Relaxed structures from a DFT study of an O vacancy holding one H in amorphous In-Ga-Zn oxide (In:Ga:Zn = 10:1:1)

They can include metastable forms and reference structures, such as a clean host or a free molecule. Learned potentials proposed many of the starting structures, and made any amorphous part.

A periodic cell (Ga6HIn60O104Zn6, charge +1), relaxed in r2SCAN:
177
Lattice="13.3438 0 0 0 13.3438 0 0 0 13.3438" pbc="T T T"
O 3.198 1.696 0.066
O 5.969 0.904 0.165
In 8.105 7.067 0.233
In 11.855 1.504 0.261
O 0.344 2.598 0.395
O 6.615 8.882 0.408
In 3.202 3.832 0.482
O 6.79 5.399 0.538
O 3.891 5.846 0.512
O 9.335 9 0.509
Ga 11.183 9.29 0.459
O 4.383 11.535 0.673
O 8.074 12.147 0.706
O 1.338 10.629 0.838
O 11.501 11.101 0.852
In 6.603 2.916 1.112
O 10.524 2.804 1.167
O 12.817 5.137 1.167
Ga 1.807 8.86 1.291
In 11.02 6.068 1.551
O 11.68 8.091 1.744
O 3.599 8.825 1.712
In 5.343 9.975 1.669
In 9.979 12.487 1.691
In 5.067 13.209 1.753
In 5.228 5.717 2.039
In 13.291 11.705 2.003
O 12.015 0.122 2.061
Zn 0.036 3.494 2.082
O 4.846 3.567 2.158
O 8.976 6.884 2.235
O 1.996 3.931 2.45
O 3.444 0.643 2.796
In 9.303 8.843 2.8
O 6.364 1.152 2.931
O 7.864 3.458 2.861
O 1.36 8.001 2.909
O 6.065 11.672 2.929
O 9.386 10.896 3.003
In 9.856 2.539 3.072
O 10.387 4.742 3.084
O 9.32 0.484 3.183
O 3.727 6.273 3.436
In 3.285 2.593 3.467
In 1.657 5.79 3.517
O 6.584 6.165 3.536
O 12.676 10.374 3.498
O 12.411 2.764 3.555
In 12.783 8.257 3.741
O 5.504 8.978 3.709
O 0.8 12.71 3.708
In 8.492 5.327 3.832
In 3.296 8.652 3.794
In 7.57 13.006 3.941
In 12.539 0.742 4.103
O 13.036 6.109 4.126
O 3.268 10.73 4.168
In 6.428 2.759 4.323
O 10.803 8.575 4.341
Zn 10.697 10.822 4.404
In 2.812 12.846 4.398
Ga 6.521 7.698 4.534
In 11.709 4.51 4.663
O 8.186 8.412 4.736
In 5.362 10.878 4.793
O 4.561 3.495 4.898
O 11.653 12.414 5.116
O 10.224 2.811 5.223
O 2.494 1.602 5.328
In 0.12 11.203 5.339
O 2.819 7.526 5.443
O 7.541 4.174 5.542
O 2.12 4.753 5.537
In 4.077 5.804 5.461
O 9.812 5.984 5.471
O 7.181 1.195 5.649
Ga 9.717 7.872 5.644
O 7.163 11.732 5.621
O 0.234 9.074 5.741
O 4.502 12.636 5.748
O 12.988 1.264 6.119
O 5.807 6.966 6.07
O 9.922 10.486 6.172
O 1.767 12.201 6.229
In 8.633 2.4 6.624
In 3.257 3.159 6.594
O 4.761 9.874 6.553
O 12.274 4.394 6.671
Zn 0.73 5.229 6.837
In 1.829 8.237 7.032
In 1.343 0.748 7.073
In 11.5 2.26 7.089
In 10.789 12.199 7.138
In 6.042 13.251 7.052
In 6.718 5.247 7.181
In 8.135 10.583 7.223
In 3.403 11.29 7.207
O 9.972 0.75 7.275
O 4.58 4.72 7.27
O 10.457 7.8 7.313
In 12.198 8.854 7.378
O 12.561 11.043 7.392
In 10.51 5.597 7.488
O 0.196 7.063 7.626
In 5.42 8.416 7.846
H 5.403 1.546 7.865
O 7.498 8.792 8.003
O 7.312 3.217 8.123
O 9.993 3.488 8.135
O 2.541 2.05 8.227
O 2.001 10.014 8.222
O 3.429 7.667 8.303
O 8.515 5.729 8.355
O 7.034 11.97 8.419
O 1.87 5.031 8.532
O 4.372 12.541 8.541
O 6.021 6.55 8.789
O 9.706 11.116 8.758
O 1.224 12.951 8.946
O 12.309 1.917 9.031
In 3.942 5.817 9.103
O 11.529 5.641 9.273
In 0.33 10.996 9.262
In 5.646 2.739 9.404
Ga 8.418 4.13 9.405
In 7.904 7.392 9.538
O 12.476 9.149 9.471
In 0.228 6.117 9.592
O 4.927 9.57 9.649
In 3.094 0.245 9.856
In 2.042 3.421 9.989
In 11.47 3.586 9.963
O 4.057 3.951 10.019
In 2.923 9.079 9.999
Zn 8.601 12.106 9.953
In 10.558 9.725 10.19
In 5.668 11.667 10.154
O 12.124 12.115 10.225
In 13.182 0.599 10.323
O 0.143 4.127 10.447
O 6.887 4.052 10.498
O 1.671 7.399 10.52
O 9.661 7.901 10.475
O 4.802 1.266 10.603
O 9.628 4.404 10.763
O 1.701 1.525 10.89
O 7.35 13.118 10.892
O 1.377 10.26 11.034
Zn 10.668 6.364 11.093
O 4.475 6.608 11.114
O 3.767 12.078 11.168
O 6.806 10.282 11.303
O 9.617 11.086 11.522
O 12.57 6.506 11.6
O 7.161 7.089 11.591
In 0.153 8.491 11.602
In 5.608 8.589 11.649
In 5.878 5.217 11.902
O 11.561 3.063 12.032
O 3.612 9.001 12.129
O 11.799 9.545 12.1
In 11.483 11.944 12.201
O 2.025 4.671 12.264
Ga 4.727 1.665 12.365
In 2.764 6.745 12.361
O 13.133 0.125 12.457
In 13.253 4.536 12.555
In 2.878 10.946 12.65
In 8.01 0.432 12.716
O 5.139 3.435 12.775
In 9.673 3.743 12.803
Zn 1.439 1.281 12.853
In 8.079 10.433 12.893
O 10.251 0.166 13.046
O 8.068 2.494 13.04
O 9.889 5.863 13.088
O 1.217 7.815 13.296

A periodic cell (Ga6HIn60O104Zn6, charge +1), relaxed in HSE06:
177
Lattice="13.3438 0 0 0 13.3438 0 0 0 13.3438" pbc="T T T"
O 3.175 1.758 0.049
O 5.961 0.95 0.208
In 8.103 7.071 0.23
In 11.841 1.506 0.266
O 0.309 2.601 0.398
O 6.612 8.89 0.412
Ga 11.172 9.295 0.442
In 3.216 3.876 0.481
O 6.793 5.401 0.535
O 3.939 5.881 0.508
O 9.327 8.989 0.476
O 4.413 11.531 0.687
O 8.082 12.147 0.693
O 11.52 11.102 0.821
O 1.36 10.648 0.852
In 6.606 2.996 1.07
O 10.487 2.773 1.169
O 12.774 5.134 1.161
Ga 1.811 8.874 1.306
In 10.992 6.057 1.544
O 3.598 8.854 1.737
In 5.357 9.972 1.689
In 9.979 12.476 1.689
O 11.617 8.099 1.761
In 5.098 13.196 1.776
In 13.286 11.694 2.014
O 12.011 0.103 2.068
Zn 0.045 3.504 2.082
O 4.844 3.58 2.124
In 5.224 5.723 2.059
O 8.979 6.87 2.217
O 2.01 3.935 2.457
O 3.45 0.62 2.779
In 9.382 8.801 2.787
O 7.839 3.436 2.86
O 1.365 7.997 2.914
O 6.077 11.652 2.946
O 6.327 1.111 3.023
O 9.458 10.841 2.952
In 9.825 2.513 3.069
O 10.37 4.727 3.081
O 9.29 0.456 3.177
In 3.308 2.568 3.422
In 1.668 5.775 3.532
O 6.601 6.174 3.518
O 3.725 6.273 3.459
O 12.714 10.355 3.501
O 12.427 2.751 3.556
O 5.504 8.979 3.731
O 0.805 12.706 3.704
In 8.483 5.302 3.833
In 12.799 8.246 3.755
In 3.296 8.668 3.804
In 7.553 13.017 3.989
In 12.558 0.734 4.103
O 13.047 6.091 4.12
O 3.283 10.736 4.185
In 6.433 2.738 4.348
O 10.835 8.57 4.371
Zn 10.687 10.825 4.417
In 2.815 12.842 4.389
Ga 6.54 7.699 4.527
In 11.703 4.483 4.641
O 8.219 8.374 4.707
In 5.36 10.88 4.81
O 4.559 3.465 4.861
O 11.676 12.404 5.115
O 10.207 2.789 5.201
O 2.489 1.593 5.289
In 0.119 11.192 5.342
O 7.529 4.168 5.544
O 2.126 4.782 5.537
In 4.066 5.848 5.483
O 9.807 5.949 5.469
O 2.841 7.571 5.464
Ga 9.73 7.824 5.625
O 7.146 11.737 5.64
O 7.19 1.199 5.699
O 0.236 9.071 5.758
O 4.495 12.638 5.768
O 12.99 1.265 6.122
O 5.823 6.965 6.061
O 9.881 10.543 6.173
O 1.768 12.19 6.22
In 3.255 3.163 6.527
In 8.646 2.4 6.64
O 12.263 4.391 6.642
O 4.771 9.893 6.58
Zn 0.711 5.242 6.83
In 1.354 0.735 7.04
In 1.831 8.242 7.05
In 11.508 2.259 7.091
In 10.793 12.195 7.137
In 6.031 13.25 7.069
O 4.569 4.726 7.238
In 6.708 5.237 7.176
In 3.401 11.296 7.209
O 10.004 0.748 7.276
O 10.48 7.779 7.285
In 8.128 10.598 7.253
In 12.205 8.842 7.385
O 12.554 11.033 7.392
In 10.507 5.576 7.487
O 0.206 7.076 7.646
H 5.396 1.538 7.893
In 5.412 8.419 7.853
O 7.48 8.812 8.023
O 2.512 2.078 8.147
O 7.305 3.214 8.135
O 9.994 3.485 8.105
O 2.013 10.013 8.225
O 8.508 5.725 8.349
O 3.432 7.66 8.309
O 7.024 11.982 8.435
O 1.846 5.051 8.522
O 4.359 12.527 8.562
O 6.017 6.549 8.771
O 9.706 11.115 8.771
O 1.235 12.949 8.933
O 12.303 1.93 9.045
In 3.943 5.812 9.1
O 11.546 5.612 9.259
In 0.334 10.989 9.257
In 5.633 2.742 9.425
Ga 8.398 4.136 9.405
In 7.896 7.39 9.521
O 12.465 9.164 9.462
In 0.237 6.111 9.606
O 4.925 9.555 9.668
In 3.099 0.207 9.888
In 2.013 3.381 9.867
In 11.482 3.588 9.978
O 4.011 3.933 9.963
In 2.925 9.074 10.007
Zn 8.606 12.105 9.977
In 10.559 9.72 10.196
In 5.673 11.654 10.162
O 12.148 12.107 10.233
In 13.186 0.589 10.298
O 9.66 7.894 10.432
O 0.171 4.12 10.463
O 6.857 4.085 10.487
O 1.671 7.407 10.528
O 4.782 1.279 10.627
O 9.625 4.369 10.744
O 1.705 1.52 10.844
O 7.35 13.108 10.924
O 1.39 10.253 11.024
Zn 10.672 6.37 11.075
O 4.463 6.596 11.108
O 3.782 12.063 11.191
O 6.802 10.289 11.318
O 9.632 11.076 11.53
O 12.575 6.508 11.581
O 7.153 7.108 11.587
In 0.165 8.495 11.603
In 5.612 8.601 11.657
In 5.878 5.248 11.906
O 11.559 3.096 12.045
O 3.626 8.999 12.135
O 11.802 9.514 12.091
In 11.479 11.966 12.195
O 13.104 0.167 12.422
Ga 4.717 1.689 12.386
O 1.994 4.742 12.36
In 2.768 6.76 12.375
In 13.25 4.549 12.564
In 7.994 0.443 12.736
In 2.91 10.932 12.674
Zn 1.421 1.344 12.816
O 5.138 3.465 12.753
In 9.678 3.738 12.796
In 8.08 10.436 12.895
O 8.067 2.504 13.028
O 10.247 0.164 13.054
O 9.872 5.851 13.078
O 1.231 7.849 13.296

A periodic cell (Ga6HIn60O104Zn6, charge -1), relaxed in r2SCAN:
177
Lattice="13.3438 0 0 0 13.3438 0 0 0 13.3438" pbc="T T T"
O 5.996 0.88 0.093
In 8.334 6.959 0.141
O 3.349 1.645 0.193
In 11.883 1.478 0.31
O 4.172 5.936 0.318
O 0.379 2.571 0.367
O 6.947 5.416 0.443
O 6.483 9.14 0.429
O 9.329 8.928 0.487
Ga 11.188 9.279 0.493
In 3.409 3.898 0.609
O 8.067 12.097 0.661
O 1.233 10.679 0.819
O 4.099 11.808 0.786
O 11.489 11.104 0.863
In 6.69 3.012 1.03
O 12.872 5.122 1.097
O 10.653 2.87 1.248
Ga 1.805 8.955 1.286
In 4.695 0.265 1.736
In 11.136 6.022 1.686
O 11.805 8.075 1.696
O 3.58 9.042 1.745
In 5.268 10.298 1.666
In 9.938 12.449 1.665
Zn 0.263 3.58 1.972
In 5.38 5.949 1.97
O 11.98 0.169 2.132
In 13.257 11.769 2.055
O 5.103 3.86 2.156
O 9.172 6.829 2.189
O 2.157 4.204 2.331
O 6.224 1.401 2.707
O 7.919 3.655 2.747
In 9.205 8.794 2.828
O 1.372 8.145 2.921
O 9.414 10.825 2.934
O 9.158 0.503 2.952
O 5.826 11.993 2.955
O 3.212 1.003 3.054
In 9.667 2.541 3.053
O 6.798 6.672 3.232
O 10.493 4.719 3.291
In 1.719 6.025 3.44
O 3.847 6.447 3.375
O 12.636 10.408 3.514
O 0.184 2.763 3.71
In 12.744 8.298 3.721
O 5.474 9.224 3.722
In 8.496 5.463 3.83
In 3.329 8.774 3.83
O 0.742 12.754 3.794
In 7.378 13.283 3.835
O 13.011 6.138 3.884
In 2.455 2.831 3.959
In 6.223 3.037 4.079
In 12.44 0.837 4.184
O 10.751 8.498 4.31
O 3.163 10.821 4.397
Zn 10.683 10.795 4.364
In 12.135 4.259 4.488
Ga 6.467 7.89 4.533
In 2.749 12.99 4.541
O 10.956 2.373 4.746
O 8.119 8.657 4.774
In 5.338 11.055 4.826
O 4.322 3.492 4.884
O 7.56 1.675 5.075
O 11.578 12.372 5.144
O 7.062 4.614 5.222
O 1.982 4.795 5.26
In 4.048 5.715 5.381
O 2.759 7.495 5.369
In 0.117 11.261 5.357
O 9.399 6.181 5.625
O 7.186 11.868 5.598
O 2.418 1.631 5.713
Ga 9.635 8.065 5.738
O 0.24 9.117 5.721
O 4.491 12.769 5.844
O 5.69 7.097 5.994
O 9.937 10.33 6.149
O 12.871 1.139 6.253
O 1.692 12.307 6.35
O 12.262 4.414 6.563
O 4.814 10.01 6.608
Zn 0.805 5.186 6.79
In 3.748 2.844 6.854
In 11.332 2.235 7.022
In 1.858 8.283 6.978
In 8.052 1.558 7.094
In 6.786 5.407 7.086
In 8.116 10.527 7.129
In 10.793 12.103 7.148
O 4.566 4.808 7.244
In 3.35 11.351 7.204
O 9.943 0.651 7.317
In 1.194 0.84 7.301
O 10.54 7.8 7.326
In 6.071 13.094 7.274
In 10.516 5.608 7.38
In 12.262 8.841 7.391
O 12.578 11.024 7.427
O 0.255 7.069 7.578
H 5.082 2.045 7.804
In 5.438 8.478 7.828
O 7.561 8.687 7.88
O 7.303 3.33 8.092
O 10.044 3.489 8.15
O 1.989 10.039 8.235
O 3.435 7.74 8.263
O 2.513 2.039 8.447
O 8.556 5.77 8.371
O 1.875 5.049 8.509
O 6.983 11.606 8.516
O 4.379 12.562 8.588
O 6.036 6.595 8.746
O 9.719 11.039 8.729
O 12.382 1.882 8.987
In 3.942 5.893 9.038
O 1.225 12.959 9.095
O 11.577 5.626 9.185
In 0.322 11.021 9.303
Ga 8.483 4.177 9.367
In 5.686 2.93 9.466
In 0.252 6.138 9.54
In 7.902 7.418 9.549
O 12.515 9.136 9.5
O 4.913 9.575 9.674
In 3.111 0.323 9.885
In 11.519 3.567 9.889
In 2.922 9.096 10.008
Zn 8.524 11.917 9.963
In 2.095 3.461 10.053
O 4.076 4.102 10.08
In 10.583 9.681 10.195
In 5.634 11.613 10.214
O 12.122 12.155 10.256
In 13.184 0.654 10.44
O 0.186 4.142 10.44
O 4.832 1.383 10.549
O 6.964 4.183 10.526
O 1.694 7.41 10.52
O 9.684 7.859 10.498
O 9.701 4.401 10.753
O 7.332 13.067 10.861
O 1.736 1.567 11.021
Zn 10.729 6.308 11.024
O 4.483 6.74 11.045
O 1.367 10.278 11.057
O 6.9 10.223 11.218
O 3.784 12.163 11.214
O 12.625 6.498 11.544
O 9.631 11.04 11.518
O 7.181 7.174 11.623
In 0.165 8.482 11.627
In 5.594 8.645 11.723
In 5.849 5.328 11.916
O 11.623 2.963 11.975
O 11.806 9.528 12.125
O 3.598 9.112 12.151
In 11.485 11.928 12.215
Ga 4.792 1.678 12.328
In 2.788 6.752 12.34
O 2.105 4.662 12.366
O 13.184 0.082 12.544
In 13.302 4.509 12.514
In 7.988 0.392 12.698
O 5.186 3.454 12.733
In 2.798 11.036 12.653
In 9.786 3.702 12.798
In 8.074 10.379 12.889
O 10.269 0.161 13.046
Zn 1.551 1.282 12.95
O 8.175 2.456 13.029
O 10.084 5.796 13.097
O 1.278 7.831 13.315

A periodic cell (Ga6HIn60O104Zn6, charge -1), relaxed in HSE06:
177
Lattice="13.3438 0 0 0 13.3438 0 0 0 13.3438" pbc="T T T"
O 5.98 0.909 0.1
In 8.336 6.974 0.143
O 3.333 1.694 0.178
In 11.877 1.487 0.298
O 4.175 5.961 0.345
O 0.354 2.581 0.366
O 6.945 5.461 0.447
O 6.47 9.181 0.434
O 9.318 8.929 0.469
Ga 11.175 9.295 0.48
In 3.416 3.928 0.614
O 8.083 12.117 0.648
O 1.256 10.705 0.836
O 11.498 11.117 0.836
O 4.115 11.816 0.778
In 6.683 2.995 1.046
O 12.844 5.127 1.095
O 10.623 2.842 1.231
Ga 1.814 8.975 1.299
In 4.703 0.261 1.739
In 11.119 6.027 1.672
O 11.744 8.095 1.719
In 5.259 10.309 1.679
In 9.942 12.46 1.659
O 3.584 9.056 1.762
Zn 0.282 3.597 1.964
In 5.378 5.943 1.987
O 11.984 0.168 2.134
In 13.252 11.77 2.066
O 5.117 3.863 2.15
O 9.163 6.833 2.195
O 2.172 4.203 2.346
O 6.215 1.4 2.715
O 7.929 3.623 2.763
In 9.279 8.782 2.828
O 1.378 8.14 2.92
O 9.469 10.803 2.9
O 9.139 0.484 2.965
In 9.68 2.514 3.038
O 5.827 11.988 2.966
O 3.222 0.983 3.05
O 10.5 4.714 3.261
O 6.79 6.611 3.265
In 1.724 6.019 3.447
O 3.841 6.445 3.391
O 12.657 10.406 3.518
O 0.188 2.781 3.708
In 12.762 8.3 3.725
O 5.49 9.206 3.738
In 8.504 5.431 3.827
In 3.343 8.767 3.834
O 0.746 12.755 3.795
In 7.357 13.283 3.848
In 2.469 2.818 3.949
O 13.029 6.143 3.893
In 6.235 3.031 4.094
In 12.461 0.847 4.19
O 10.786 8.52 4.339
O 3.196 10.823 4.34
Zn 10.676 10.825 4.38
In 12.123 4.263 4.474
Ga 6.486 7.868 4.531
In 2.761 12.96 4.519
O 10.964 2.366 4.721
O 8.16 8.592 4.755
In 5.335 11.035 4.835
O 4.332 3.491 4.875
O 7.506 1.639 5.106
O 11.61 12.39 5.158
O 7.104 4.579 5.252
O 1.997 4.815 5.26
In 4.031 5.727 5.393
O 2.781 7.526 5.388
In 0.108 11.257 5.359
O 9.472 6.115 5.595
O 7.164 11.837 5.605
O 2.447 1.617 5.688
Ga 9.659 7.976 5.702
O 0.241 9.123 5.737
O 4.48 12.738 5.859
O 5.702 7.08 5.992
O 9.911 10.419 6.154
O 12.895 1.193 6.256
O 1.703 12.278 6.327
O 12.256 4.425 6.537
O 4.774 9.987 6.609
In 3.777 2.824 6.828
Zn 0.79 5.194 6.775
In 11.334 2.236 7.033
In 1.859 8.284 6.991
In 8.032 1.515 7.114
In 6.757 5.386 7.088
O 4.558 4.801 7.238
In 8.123 10.518 7.159
In 3.349 11.346 7.22
In 10.79 12.109 7.156
O 9.949 0.659 7.307
In 1.222 0.806 7.256
O 10.547 7.792 7.295
In 6.067 13.06 7.273
In 10.522 5.586 7.391
In 12.259 8.84 7.394
O 12.569 11.024 7.43
O 0.259 7.09 7.598
H 5.098 2.052 7.799
In 5.42 8.471 7.83
O 7.531 8.696 7.901
O 7.312 3.279 8.131
O 10.068 3.502 8.147
O 1.997 10.031 8.241
O 8.537 5.757 8.349
O 3.428 7.723 8.279
O 2.518 2.012 8.397
O 1.849 5.052 8.491
O 6.973 11.591 8.529
O 4.375 12.553 8.594
O 6.025 6.59 8.736
O 9.72 11.036 8.748
O 12.348 1.888 9.019
In 3.945 5.886 9.048
O 1.229 12.95 9.068
O 11.589 5.617 9.186
In 0.324 11.008 9.3
Ga 8.471 4.176 9.365
In 5.668 2.941 9.485
In 0.26 6.14 9.546
In 7.891 7.403 9.533
O 12.499 9.148 9.491
O 4.907 9.561 9.682
In 3.113 0.314 9.881
In 2.056 3.429 9.945
In 11.518 3.578 9.907
O 4.02 4.079 10.041
In 2.923 9.085 10.017
Zn 8.513 11.905 9.984
In 10.582 9.679 10.206
In 5.624 11.604 10.216
O 12.14 12.138 10.264
In 13.187 0.635 10.408
O 0.202 4.148 10.452
O 6.931 4.226 10.509
O 1.695 7.409 10.534
O 9.678 7.857 10.45
O 4.815 1.399 10.56
O 9.683 4.389 10.745
O 7.334 13.075 10.875
O 1.73 1.564 10.973
Zn 10.73 6.321 11.008
O 1.375 10.267 11.049
O 4.48 6.721 11.064
O 6.878 10.254 11.246
O 3.777 12.157 11.206
O 12.627 6.506 11.535
O 9.636 11.027 11.532
O 7.182 7.207 11.617
In 0.174 8.482 11.631
In 5.598 8.66 11.732
In 5.867 5.354 11.939
O 11.615 3.02 11.99
O 11.809 9.503 12.121
O 3.611 9.121 12.15
In 11.47 11.953 12.206
Ga 4.78 1.716 12.335
In 2.79 6.753 12.359
O 13.152 0.122 12.504
In 13.303 4.528 12.519
O 2.082 4.713 12.451
In 7.973 0.407 12.699
O 5.191 3.485 12.737
In 2.816 11.031 12.654
In 9.774 3.706 12.797
Zn 1.541 1.346 12.907
In 8.063 10.395 12.902
O 10.265 0.171 13.046
O 8.161 2.468 13.035
O 10.06 5.794 13.098
O 1.295 7.868 13.313

A periodic cell (Ga6HIn60O104Zn6, charge +1), relaxed in r2SCAN:
177
Lattice="13.3438 0 0 0 13.3438 0 0 0 13.3438" pbc="T T T"
O 3.32 1.627 0.181
In 8.247 7.032 0.161
O 6.056 1.023 0.309
In 11.922 1.499 0.263
O 0.407 2.578 0.328
O 4.16 5.894 0.306
O 6.52 9.075 0.388
In 3.329 3.836 0.548
O 6.894 5.431 0.508
O 9.302 9.019 0.547
Ga 11.17 9.289 0.477
O 4.134 11.802 0.743
O 8.095 12.159 0.742
O 1.214 10.673 0.806
In 6.742 3.212 0.901
O 11.469 11.108 0.879
O 12.811 5.096 1.105
O 10.687 2.881 1.231
Ga 1.726 8.931 1.256
In 5.173 10.155 1.56
In 11.091 6.066 1.688
O 11.753 8.088 1.698
O 3.512 8.922 1.666
In 10.024 12.517 1.669
In 4.803 0.179 1.859
Zn 0.272 3.551 1.945
In 5.286 5.835 2.029
O 12 0.183 2.107
In 13.255 11.742 2.055
O 5.149 3.699 2.176
O 9.014 6.869 2.22
O 2.172 4.157 2.313
O 7.898 3.532 2.828
In 9.149 8.884 2.8
O 1.298 8.125 2.898
O 5.872 11.7 2.856
O 3.245 0.971 3.03
In 9.735 2.525 3.001
O 9.209 0.501 3.065
O 9.236 10.998 3.05
O 6.279 0.996 3.232
O 10.47 4.75 3.308
In 1.651 5.983 3.368
O 3.765 6.407 3.365
O 12.527 10.409 3.517
O 6.614 6.205 3.569
O 5.412 9.034 3.643
In 7.585 12.689 3.617
O 0.201 2.733 3.689
In 12.685 8.298 3.74
In 8.527 5.395 3.84
O 12.953 6.14 3.836
In 3.264 8.682 3.769
O 0.724 12.709 3.779
In 2.501 2.82 3.99
In 6.179 2.898 4.021
In 12.458 0.825 4.158
O 3.156 10.748 4.228
O 10.649 8.453 4.268
In 12.181 4.246 4.448
Zn 10.648 10.808 4.384
Ga 6.447 7.786 4.492
In 2.743 12.918 4.468
O 10.971 2.383 4.723
O 8.021 8.695 4.661
In 5.273 10.894 4.746
O 4.394 3.527 4.886
O 11.549 12.389 5.141
O 1.95 4.78 5.18
In 3.97 5.687 5.41
O 2.758 7.486 5.392
In 0.076 11.246 5.362
O 7.497 3.89 5.638
O 7.158 11.77 5.567
O 2.584 1.591 5.706
O 8.957 6.257 5.738
Ga 9.507 8.15 5.726
O 0.2 9.104 5.703
O 4.439 12.616 5.747
O 5.705 7.06 6.003
O 13.009 1.103 6.202
O 6.842 1.326 6.158
O 9.895 10.26 6.154
O 1.714 12.234 6.295
O 12.319 4.443 6.51
H 6.251 1.999 6.562
O 4.827 10.001 6.604
Zn 0.833 5.167 6.764
In 8.566 2.347 6.885
In 4.053 2.662 6.921
In 6.892 5.528 6.95
In 11.557 2.243 6.996
In 1.837 8.26 6.991
O 9.957 0.757 7.144
In 10.772 12.176 7.134
In 5.992 12.98 7.071
In 1.351 0.788 7.235
O 4.699 4.8 7.217
O 10.538 7.721 7.203
In 8.113 10.578 7.198
In 3.34 11.31 7.233
In 10.463 5.599 7.345
In 12.221 8.828 7.376
O 12.525 11.028 7.409
O 0.219 7.08 7.577
O 10.093 3.517 7.79
In 5.428 8.474 7.828
O 7.573 8.725 7.889
O 1.966 10.018 8.228
O 3.435 7.726 8.27
O 2.599 1.993 8.445
O 8.496 5.619 8.429
O 1.882 5.058 8.455
O 7.05 11.886 8.475
O 4.394 12.606 8.532
O 7.581 2.72 8.675
O 6.06 6.634 8.719
O 9.696 11.139 8.727
O 12.306 1.895 9.007
In 3.99 5.858 9
O 1.232 12.941 9.05
O 11.535 5.597 9.152
In 0.301 11.014 9.277
In 5.617 2.849 9.479
In 0.244 6.134 9.506
In 7.88 7.381 9.546
O 12.451 9.15 9.479
Ga 8.298 4.159 9.601
O 4.911 9.637 9.63
In 3.112 0.325 9.899
In 11.514 3.588 9.893
In 2.067 3.45 9.969
In 2.921 9.087 10.003
Zn 8.574 12.069 9.998
O 4.026 4.095 10.097
In 10.544 9.731 10.191
In 5.65 11.682 10.197
O 12.1 12.155 10.233
In 13.193 0.631 10.389
O 0.184 4.16 10.41
O 9.663 7.884 10.437
O 1.656 7.422 10.502
O 6.75 4.298 10.555
O 4.851 1.306 10.651
O 9.696 4.38 10.745
O 1.697 1.569 10.982
Zn 10.714 6.352 10.973
O 4.436 6.796 11.015
O 1.341 10.276 11.039
O 7.324 13.063 10.983
O 6.885 10.27 11.212
O 3.761 12.117 11.157
O 12.582 6.5 11.512
O 9.619 11.087 11.53
O 7.155 7.172 11.633
In 0.129 8.49 11.582
In 5.59 8.675 11.662
O 11.643 3.015 11.976
In 5.719 5.393 11.967
O 3.595 9.127 12.139
O 11.776 9.548 12.114
In 11.5 11.937 12.211
In 2.759 6.777 12.335
Ga 4.814 1.649 12.42
O 2.069 4.71 12.374
O 13.176 0.072 12.513
In 13.298 4.55 12.501
In 2.776 11.045 12.633
O 5.147 3.461 12.734
In 8.016 0.457 12.769
In 9.844 3.766 12.81
Zn 1.55 1.253 12.909
In 8.041 10.465 12.896
O 8.218 2.532 12.981
O 10.281 0.193 13.052
O 10.015 5.86 13.119
O 1.209 7.817 13.282
